Relaxed surfaces of Cu4V4Ni3Co (P2/m)

Miller indices refer to the conventional cell with roughly a = 4.4 Å, b = 2.5 Å, c = 24.9 Å, beta = 91.1°. A slab's termination, or an adsorbate's site, needn't be the most stable one. Unless it was free, the lattice is the bulk crystal's, which may come from another functional.

A (001) slab (4 Co, 16 Cu, 12 Ni and 16 V atoms), relaxed in RPBE:
48
Lattice="4.5073 0 0 -0.0008 5.1336 0 0 0 37.8355" pbc="T T F"
Cu 3.8 0 7.304
Cu 1.545 1.283 7.337
Cu 3.799 2.566 7.304
Cu 1.545 3.85 7.337
Cu 2.312 0 9.44
Cu 0.057 1.283 9.433
Cu 2.312 2.567 9.44
Cu 0.057 3.85 9.433
Ni 3.122 1.283 11.531
Ni 3.121 3.85 11.531
V 0.899 0 11.668
V 0.898 2.567 11.668
V 3.814 0 13.651
Co 1.579 1.284 13.66
V 3.813 2.567 13.651
Co 1.579 3.851 13.66
V 2.399 0.001 15.723
V 2.399 2.567 15.723
Ni 0.144 1.284 15.769
Ni 0.144 3.851 15.769
V 0.971 0.001 17.866
Ni 3.217 1.285 17.862
V 0.97 2.568 17.866
Ni 3.217 3.851 17.862
V 4.018 0.001 19.969
Ni 1.771 1.285 19.973
V 4.017 2.568 19.969
Ni 1.771 3.852 19.973
V 2.589 0.002 22.112
Ni 0.337 1.285 22.066
V 2.589 2.569 22.112
Ni 0.337 3.852 22.066
V 1.175 0.002 24.185
Co 3.409 1.286 24.176
V 1.175 2.569 24.185
Co 3.409 3.853 24.176
V 4.09 0.003 26.168
V 4.089 2.569 26.168
Ni 1.866 1.286 26.304
Ni 1.866 3.853 26.304
Cu 2.677 0.003 28.395
Cu 0.424 1.286 28.402
Cu 2.676 2.57 28.395
Cu 0.424 3.853 28.402
Cu 1.189 0.003 30.531
Cu 3.443 1.286 30.498
Cu 1.189 2.57 30.531
Cu 3.443 3.853 30.498

A (001) slab with H added as an adsorbate (8 Co, 32 Cu, 1 H, 24 Ni and 32 V atoms), relaxed in RPBE with the first 48 atoms held:
97
Lattice="4.5065 5.1336 0 -4.5081 5.1336 0 0 0 37.8355" pbc="T T F"
Cu -0.708 2.566 6.054
Cu -2.962 3.85 6.087
Cu 1.545 3.85 6.087
Cu -0.708 5.133 6.054
Cu 3.799 5.133 6.054
Cu -2.963 6.417 6.087
Cu 1.545 6.417 6.087
Cu -0.709 7.7 6.054
Cu 0.057 1.283 8.183
Cu -2.196 2.567 8.19
Cu 0.057 3.85 8.183
Cu -2.196 5.133 8.19
Cu 2.311 5.133 8.19
Cu 0.056 6.417 8.183
Cu -2.196 7.7 8.19
Cu 0.056 8.984 8.183
Ni -1.386 3.85 10.281
Ni 3.121 3.85 10.281
Ni -1.386 6.417 10.281
Ni 3.121 6.417 10.281
V 0.898 2.567 10.418
V -3.609 5.134 10.418
V 0.898 5.134 10.418
V 0.898 7.7 10.418
V -0.694 2.567 12.401
Co -2.929 3.851 12.41
Co 1.579 3.851 12.41
V -0.695 5.134 12.401
V 3.813 5.134 12.401
Co -2.929 6.417 12.41
Co 1.578 6.417 12.41
V -0.695 7.701 12.401
Ni 0.144 1.284 14.519
V -2.108 2.567 14.473
Ni 0.144 3.851 14.519
V -2.109 5.134 14.473
V 2.399 5.134 14.473
Ni 0.143 6.418 14.519
V -2.109 7.701 14.473
Ni 0.143 8.985 14.519
V 0.97 2.568 16.616
Ni -1.291 3.851 16.612
Ni 3.217 3.851 16.612
V -3.537 5.135 16.616
V 0.97 5.135 16.616
Ni -1.291 6.418 16.612
Ni 3.216 6.418 16.612
V 0.97 7.702 16.616
V -0.484 2.571 18.718
Ni -2.731 3.853 18.724
Ni 1.776 3.854 18.724
V -0.485 5.137 18.719
V 4.023 5.137 18.717
Ni -2.732 6.42 18.724
Ni 1.776 6.42 18.724
V -0.484 7.703 18.718
Ni 0.344 1.288 20.819
Ni 0.345 3.856 20.82
Ni 0.345 6.422 20.82
Ni 0.343 8.99 20.819
V -1.908 2.572 20.86
V -1.91 5.139 20.863
V 2.598 5.139 20.866
V -1.908 7.707 20.86
Co -1.092 1.291 22.932
V 1.182 2.572 22.928
Co -1.09 3.858 22.929
V -3.322 5.141 22.938
V 1.182 5.141 22.946
Co -1.09 6.423 22.93
V 1.181 7.709 22.929
Co -1.093 8.991 22.932
V -0.402 2.569 24.923
V -0.407 5.144 24.92
V 4.095 5.143 24.933
V -0.403 7.718 24.924
Ni -2.633 3.855 25.051
Ni 1.877 3.85 25.061
Ni -2.634 6.43 25.051
Ni 1.877 6.434 25.061
Cu -1.832 5.142 27.136
Cu 0.43 1.292 27.154
Cu -1.816 2.592 27.171
Cu 0.43 3.861 27.151
Cu 2.657 5.142 27.173
Cu 0.429 6.425 27.151
Cu -1.816 7.693 27.17
Cu 0.429 8.994 27.154
Cu -1.087 1.291 29.249
Cu -1.088 8.993 29.249
Cu 1.185 2.557 29.27
Cu -1.071 3.865 29.301
Cu -3.354 5.142 29.276
Cu -1.071 6.42 29.301
Cu 1.184 7.727 29.27
Cu 1.165 5.142 29.366
H -0.382 5.143 30.268

A (001) slab with H added as an adsorbate (8 Co, 32 Cu, 1 H, 24 Ni and 32 V atoms), relaxed in RPBE with the first 48 atoms held:
97
Lattice="4.5065 5.1336 0 -4.5081 5.1336 0 0 0 37.8355" pbc="T T F"
Cu -0.708 2.566 6.054
Cu -2.962 3.85 6.087
Cu 1.545 3.85 6.087
Cu -0.708 5.133 6.054
Cu 3.799 5.133 6.054
Cu -2.963 6.417 6.087
Cu 1.545 6.417 6.087
Cu -0.709 7.7 6.054
Cu 0.057 1.283 8.183
Cu -2.196 2.567 8.19
Cu 0.057 3.85 8.183
Cu -2.196 5.133 8.19
Cu 2.311 5.133 8.19
Cu 0.056 6.417 8.183
Cu -2.196 7.7 8.19
Cu 0.056 8.984 8.183
Ni -1.386 3.85 10.281
Ni 3.121 3.85 10.281
Ni -1.386 6.417 10.281
Ni 3.121 6.417 10.281
V 0.898 2.567 10.418
V -3.609 5.134 10.418
V 0.898 5.134 10.418
V 0.898 7.7 10.418
V -0.694 2.567 12.401
Co -2.929 3.851 12.41
Co 1.579 3.851 12.41
V -0.695 5.134 12.401
V 3.813 5.134 12.401
Co -2.929 6.417 12.41
Co 1.578 6.417 12.41
V -0.695 7.701 12.401
Ni 0.144 1.284 14.519
V -2.108 2.567 14.473
Ni 0.144 3.851 14.519
V -2.109 5.134 14.473
V 2.399 5.134 14.473
Ni 0.143 6.418 14.519
V -2.109 7.701 14.473
Ni 0.143 8.985 14.519
V 0.97 2.568 16.616
Ni -1.291 3.851 16.612
Ni 3.217 3.851 16.612
V -3.537 5.135 16.616
V 0.97 5.135 16.616
Ni -1.291 6.418 16.612
Ni 3.216 6.418 16.612
V 0.97 7.702 16.616
V -0.485 2.568 18.718
Ni -2.732 3.852 18.723
Ni 1.776 3.851 18.723
V -0.485 5.134 18.718
V 4.023 5.136 18.718
Ni -2.732 6.419 18.723
Ni 1.775 6.419 18.723
V -0.485 7.702 18.716
Ni 0.345 1.286 20.818
Ni 0.344 3.851 20.818
Ni 0.342 6.419 20.817
Ni 0.342 8.985 20.817
V -1.91 2.569 20.862
V -1.911 5.134 20.86
V 2.597 5.136 20.86
V -1.911 7.702 20.863
Co -1.087 1.285 22.928
V 1.185 2.569 22.942
Co -1.087 3.853 22.928
V -3.328 5.133 22.931
V 1.179 5.139 22.931
Co -1.095 6.419 22.927
V 1.184 7.703 22.933
Co -1.095 8.986 22.927
V -0.409 2.57 24.906
V 4.103 5.118 24.923
V -0.404 5.155 24.923
V -0.407 7.703 24.922
Ni -2.629 3.858 25.048
Ni 1.878 6.415 25.048
Ni 1.871 3.861 25.063
Ni -2.637 6.412 25.063
Cu -1.814 2.57 27.112
Cu -1.816 7.703 27.132
Cu 0.431 1.291 27.16
Cu 0.431 3.849 27.16
Cu -1.811 5.126 27.157
Cu 2.696 5.147 27.157
Cu 0.454 6.43 27.172
Cu 0.453 8.977 27.172
Cu -1.024 6.421 29.241
Cu -1.024 8.985 29.241
Cu -1.044 1.296 29.297
Cu 1.245 2.57 29.27
Cu -1.044 3.843 29.297
Cu 1.206 5.114 29.271
Cu -3.301 5.159 29.271
Cu 1.235 7.703 29.356
H -1.721 2.57 30.273

A (001) slab with S added as an adsorbate (8 Co, 32 Cu, 24 Ni, 1 S and 32 V atoms), relaxed in RPBE with the first 48 atoms held:
97
Lattice="4.5065 5.1336 0 -4.5081 5.1336 0 0 0 37.8355" pbc="T T F"
Cu -0.708 2.566 6.054
Cu -2.962 3.85 6.087
Cu 1.545 3.85 6.087
Cu -0.708 5.133 6.054
Cu 3.799 5.133 6.054
Cu -2.963 6.417 6.087
Cu 1.545 6.417 6.087
Cu -0.709 7.7 6.054
Cu 0.057 1.283 8.183
Cu -2.196 2.567 8.19
Cu 0.057 3.85 8.183
Cu -2.196 5.133 8.19
Cu 2.311 5.133 8.19
Cu 0.056 6.417 8.183
Cu -2.196 7.7 8.19
Cu 0.056 8.984 8.183
Ni -1.386 3.85 10.281
Ni 3.121 3.85 10.281
Ni -1.386 6.417 10.281
Ni 3.121 6.417 10.281
V 0.898 2.567 10.418
V -3.609 5.134 10.418
V 0.898 5.134 10.418
V 0.898 7.7 10.418
V -0.694 2.567 12.401
Co -2.929 3.851 12.41
Co 1.579 3.851 12.41
V -0.695 5.134 12.401
V 3.813 5.134 12.401
Co -2.929 6.417 12.41
Co 1.578 6.417 12.41
V -0.695 7.701 12.401
Ni 0.144 1.284 14.519
V -2.108 2.567 14.473
Ni 0.144 3.851 14.519
V -2.109 5.134 14.473
V 2.399 5.134 14.473
Ni 0.143 6.418 14.519
V -2.109 7.701 14.473
Ni 0.143 8.985 14.519
V 0.97 2.568 16.616
Ni -1.291 3.851 16.612
Ni 3.217 3.851 16.612
V -3.537 5.135 16.616
V 0.97 5.135 16.616
Ni -1.291 6.418 16.612
Ni 3.216 6.418 16.612
V 0.97 7.702 16.616
V -0.484 2.569 18.719
Ni -2.731 3.853 18.724
Ni 1.777 3.852 18.725
V -0.484 5.134 18.72
V 4.023 5.138 18.72
Ni -2.731 6.42 18.725
Ni 1.776 6.419 18.724
V -0.485 7.703 18.719
Ni 0.35 1.287 20.821
Ni 0.35 3.854 20.821
Ni 0.347 6.421 20.817
Ni 0.347 8.987 20.817
V -1.904 2.57 20.862
V -1.905 5.138 20.862
V 2.603 5.137 20.862
V -1.909 7.704 20.87
Co -1.081 1.29 22.931
V 1.183 2.572 22.947
Co -1.082 3.853 22.931
V -3.318 5.134 22.931
V 1.189 5.143 22.931
Co -1.086 6.419 22.933
V 1.189 7.705 22.931
Co -1.087 8.992 22.933
V -0.395 2.573 24.925
V -0.391 5.136 24.935
V 4.117 5.143 24.934
V -0.404 7.706 24.922
Ni -2.62 3.855 25.046
Ni 1.888 6.424 25.046
Ni 1.893 3.87 25.057
Ni -2.615 6.408 25.057
Cu 0.455 6.422 27.147
Cu 0.454 8.993 27.147
Cu 0.442 1.297 27.164
Cu -1.803 2.575 27.16
Cu 0.442 3.851 27.165
Cu -1.806 5.131 27.17
Cu 2.701 5.152 27.169
Cu -1.847 7.708 27.157
Cu -1.032 6.444 29.221
Cu -1.033 8.973 29.221
Cu -1.083 3.919 29.315
Cu -3.308 5.14 29.263
Cu 1.2 5.144 29.263
Cu 3.424 6.365 29.316
Cu 1.185 7.709 29.279
Cu 1.274 2.575 29.401
S -0.356 2.576 30.956

A (001) slab with S added as an adsorbate (8 Co, 32 Cu, 24 Ni, 1 S and 32 V atoms), relaxed in RPBE with the first 48 atoms held:
97
Lattice="4.5065 5.1336 0 -4.5081 5.1336 0 0 0 37.8355" pbc="T T F"
Cu -0.708 2.566 6.054
Cu -2.962 3.85 6.087
Cu 1.545 3.85 6.087
Cu -0.708 5.133 6.054
Cu 3.799 5.133 6.054
Cu -2.963 6.417 6.087
Cu 1.545 6.417 6.087
Cu -0.709 7.7 6.054
Cu 0.057 1.283 8.183
Cu -2.196 2.567 8.19
Cu 0.057 3.85 8.183
Cu -2.196 5.133 8.19
Cu 2.311 5.133 8.19
Cu 0.056 6.417 8.183
Cu -2.196 7.7 8.19
Cu 0.056 8.984 8.183
Ni -1.386 3.85 10.281
Ni 3.121 3.85 10.281
Ni -1.386 6.417 10.281
Ni 3.121 6.417 10.281
V 0.898 2.567 10.418
V -3.609 5.134 10.418
V 0.898 5.134 10.418
V 0.898 7.7 10.418
V -0.694 2.567 12.401
Co -2.929 3.851 12.41
Co 1.579 3.851 12.41
V -0.695 5.134 12.401
V 3.813 5.134 12.401
Co -2.929 6.417 12.41
Co 1.578 6.417 12.41
V -0.695 7.701 12.401
Ni 0.144 1.284 14.519
V -2.108 2.567 14.473
Ni 0.144 3.851 14.519
V -2.109 5.134 14.473
V 2.399 5.134 14.473
Ni 0.143 6.418 14.519
V -2.109 7.701 14.473
Ni 0.143 8.985 14.519
V 0.97 2.568 16.616
Ni -1.291 3.851 16.612
Ni 3.217 3.851 16.612
V -3.537 5.135 16.616
V 0.97 5.135 16.616
Ni -1.291 6.418 16.612
Ni 3.216 6.418 16.612
V 0.97 7.702 16.616
V -0.494 2.569 18.723
Ni -2.741 3.852 18.726
Ni 1.766 3.852 18.727
V -0.494 5.135 18.72
V 4.013 5.136 18.72
Ni -2.741 6.419 18.727
Ni 1.766 6.419 18.726
V -0.497 7.702 18.723
Ni 0.329 1.286 20.823
Ni 0.328 3.853 20.823
Ni 0.327 6.42 20.82
Ni 0.326 8.986 20.82
V -1.928 2.569 20.866
V -1.927 5.135 20.867
V 2.581 5.138 20.867
V -1.93 7.703 20.87
Co -1.109 1.289 22.936
V 1.152 2.57 22.948
Co -1.109 3.851 22.936
V -3.345 5.135 22.941
V 1.162 5.138 22.94
Co -1.113 6.421 22.931
V 1.162 7.704 22.935
Co -1.113 8.986 22.931
V -0.436 5.126 24.912
V 4.071 5.149 24.912
V -0.439 7.704 24.921
V -0.433 2.57 24.961
Ni -2.667 3.85 25.063
Ni 1.852 3.863 25.06
Ni -2.655 6.412 25.06
Ni 1.839 6.425 25.062
Cu -1.838 5.123 27.145
Cu 2.669 5.154 27.145
Cu -1.864 7.705 27.129
Cu 0.407 1.276 27.174
Cu -1.841 2.572 27.186
Cu 0.406 3.867 27.174
Cu 0.415 6.438 27.168
Cu 0.414 8.973 27.169
Cu -1.077 6.441 29.215
Cu -1.077 8.971 29.215
Cu -1.026 1.239 29.331
Cu 1.213 2.573 29.28
Cu -1.026 3.906 29.331
Cu -3.312 5.14 29.264
Cu 1.195 5.139 29.264
Cu 1.136 7.706 29.402
S -1.76 2.572 30.977
